Relaxed structures: P63mc AlN(10-10) on Ia-3 AgSbF6(100)

6 cells of AlN(10-10) on 1 of AgSbF6(100), with [0001] along [001]; the film is strained by +3.0% and −3.6% in the plane and +0.1% along its normal. The learned potential PET-MAD placed the film on the substrate, for up to three pairs of terminations. DFT then relaxed up to 6 Å on each side of the interface, with the rest of the substrate held and the rest of the film rigid, and the same atoms of each slab alone.

The strained slab of P63mc AlN(10-10) alone (84 Al and 84 N atoms), relaxed in r2SCAN+rVV10:
168
Lattice="9.5874 0 0 0 9.5874 0 0 0 30.24" pbc="T T F"
N 2.933 0.845 6.661
N 7.727 0.845 6.661
N 2.933 4.041 6.661
N 7.727 4.041 6.661
N 2.933 7.237 6.661
N 7.727 7.237 6.661
Al 4.692 0.845 6.851
Al 9.485 0.845 6.851
Al 4.692 4.041 6.851
Al 9.485 4.041 6.851
Al 4.692 7.237 6.851
Al 9.485 7.237 6.851
Al 2.426 2.443 7.42
Al 7.22 2.443 7.42
Al 2.426 5.639 7.42
Al 7.219 5.639 7.42
Al 2.426 8.835 7.42
Al 7.219 8.835 7.42
N 0.545 2.443 7.492
N 5.339 2.443 7.492
N 0.545 5.639 7.492
N 5.339 5.639 7.492
N 0.545 8.835 7.492
N 5.339 8.834 7.492
N 2.917 2.443 9.309
Al 4.789 2.443 9.336
N 7.71 2.443 9.309
Al 9.582 2.443 9.336
N 2.917 5.639 9.309
Al 4.789 5.638 9.336
N 7.71 5.639 9.309
Al 9.582 5.639 9.336
N 2.917 8.834 9.309
Al 4.789 8.835 9.336
N 7.71 8.834 9.309
Al 9.582 8.835 9.336
N 0.524 0.845 10.174
Al 2.412 0.845 10.17
N 5.318 0.845 10.174
Al 7.205 0.845 10.17
N 0.524 4.041 10.174
Al 2.411 4.041 10.17
N 5.318 4.041 10.174
Al 7.205 4.041 10.17
N 0.524 7.237 10.174
Al 2.411 7.237 10.17
N 5.317 7.237 10.174
Al 7.205 7.237 10.17
Al 0.004 0.845 11.988
N 2.916 0.845 11.996
Al 4.798 0.845 11.988
N 7.709 0.845 11.996
Al 0.004 4.041 11.988
N 2.916 4.041 11.996
Al 4.798 4.041 11.988
N 7.709 4.041 11.996
Al 0.004 7.237 11.988
N 2.916 7.237 11.996
Al 4.798 7.237 11.988
N 7.709 7.237 11.996
N 0.518 2.443 12.865
Al 2.4 2.443 12.873
N 5.312 2.443 12.865
Al 7.194 2.443 12.873
N 0.518 5.639 12.865
Al 2.4 5.639 12.873
N 5.312 5.639 12.865
Al 7.194 5.639 12.873
N 0.518 8.835 12.865
Al 2.4 8.835 12.873
N 5.312 8.835 12.865
Al 7.194 8.835 12.873
Al 0.004 2.443 14.678
N 2.916 2.443 14.686
Al 4.798 2.443 14.678
N 7.709 2.443 14.686
Al 0.004 5.639 14.678
N 2.916 5.639 14.686
Al 4.798 5.639 14.678
N 7.709 5.639 14.686
Al 0.004 8.835 14.678
N 2.916 8.835 14.686
Al 4.798 8.835 14.678
N 7.709 8.835 14.686
N 0.518 0.845 15.555
Al 2.4 0.845 15.563
N 5.312 0.845 15.555
Al 7.194 0.845 15.563
N 0.518 4.041 15.555
Al 2.4 4.041 15.563
N 5.312 4.041 15.555
Al 7.194 4.041 15.563
N 0.518 7.237 15.555
Al 2.4 7.237 15.563
N 5.312 7.237 15.555
Al 7.194 7.237 15.563
Al 0.004 0.845 17.367
N 2.916 0.845 17.375
Al 4.798 0.845 17.367
N 7.709 0.845 17.375
Al 0.004 4.041 17.367
N 2.916 4.041 17.375
Al 4.798 4.041 17.367
N 7.709 4.041 17.375
Al 0.004 7.237 17.367
N 2.916 7.237 17.375
Al 4.798 7.237 17.367
N 7.709 7.237 17.375
N 0.518 2.443 18.245
N 5.312 2.443 18.245
N 0.518 5.639 18.245
N 5.312 5.639 18.245
N 0.518 8.835 18.245
N 5.312 8.835 18.245
Al 2.4 2.443 18.253
Al 7.194 2.443 18.253
Al 2.4 5.639 18.253
Al 7.194 5.639 18.253
Al 2.4 8.835 18.253
Al 7.194 8.835 18.253
Al 0.015 2.443 20.065
N 2.921 2.442 20.066
Al 4.808 2.443 20.065
N 7.714 2.442 20.066
Al 0.015 5.639 20.065
N 2.921 5.638 20.066
Al 4.808 5.639 20.065
N 7.714 5.638 20.066
Al 0.015 8.835 20.065
N 2.921 8.834 20.066
Al 4.808 8.835 20.065
N 7.714 8.834 20.066
N 0.519 0.846 20.931
Al 2.392 0.844 20.899
N 5.312 0.846 20.931
Al 7.185 0.844 20.899
N 0.519 4.041 20.931
Al 2.392 4.04 20.899
N 5.312 4.041 20.931
Al 7.185 4.04 20.899
N 0.519 7.237 20.931
Al 2.392 7.236 20.899
N 5.312 7.237 20.931
Al 7.185 7.236 20.899
Al 0.028 0.845 22.816
N 2.94 0.844 22.752
Al 4.822 0.845 22.816
N 7.733 0.844 22.752
Al 0.028 4.041 22.816
N 2.94 4.04 22.752
Al 4.822 4.041 22.816
N 7.733 4.04 22.752
Al 0.028 7.237 22.816
N 2.94 7.236 22.752
Al 4.822 7.237 22.816
N 7.733 7.236 22.752
Al 2.293 2.442 23.386
Al 7.087 2.442 23.386
Al 2.293 5.638 23.386
Al 7.087 5.638 23.386
Al 2.293 8.834 23.386
Al 7.087 8.834 23.386
N 0.534 2.443 23.58
N 5.328 2.443 23.58
N 0.534 5.639 23.58
N 5.328 5.639 23.58
N 0.534 8.835 23.58
N 5.328 8.835 23.58
